Computed properties of ZnCd2Sb2P4 (P-42m)

This crystal was built from Zn3Sb2P4 (P-43m; itself a randomly generated crystal) by replacing 66.7% of the Zn by Cd in an ordered pattern.

Method
The DFT code relaxed the cell in PBE, with the DFT code's soft PAW datasets, plane waves to 420 eV, Gaussian smearing of 0.1 eV. A copy was also relaxed with the machine-learned potential SevenNet-0.

Computing times, on virtual CPUs of a shared Intel Xeon (Granite Rapids) server
Method | k-points | One run
PBE | 5×5×5 | 76 s on 1 CPU
SevenNet-0 | n/a | under 1 s on 1 CPU
One run is the wall time to compute the 9-atom cell from scratch, at fixed geometry with those k-points, plus any analysis of its bands, orbitals and charges, which differs between methods.

The density of states is a broadened average over interpolated bands, and can be 20% or more from the value at the Fermi level itself. The formation energy's elemental references include orthorhombic P.

Structure
The crystal is tetragonal (P-42m). Its primitive cell in fractional coordinates:
a, b, c = 6.239, 6.239, 6.004 Å; α, β, γ = 90°, 90°, 90°
P 0.24 0.24 0.2668
P 0.76 0.76 0.2668
P 0.76 0.24 0.7332
P 0.24 0.76 0.7332
Cd 0 0.5 0
Cd 0.5 0 0
Zn 0 0 0.5
Sb 0 0 0
Sb 0.5 0.5 0.5

Properties
Property | PBE | SevenNet-0
Formation energy (eV/atom) | 0.166 | 0.163
Volume per atom (Å³) | 25.97 | 25.78
Bulk modulus (GPa) | 52 | n/a
Density of states within 0.4 eV of E_F (states/eV per atom) | 0.20 | n/a
Shear modulus (GPa) | 11 | n/a

It has no band gap in PBE, and the states at the Fermi level are mainly Sb p and P p.

Stability
At 0 K, PBE finds no imaginary vibration at the zone centre, though SevenNet-0 finds it unstable, with imaginary vibration at the zone centre (down to 72i cm⁻¹). In PBE it is unstable against its elements.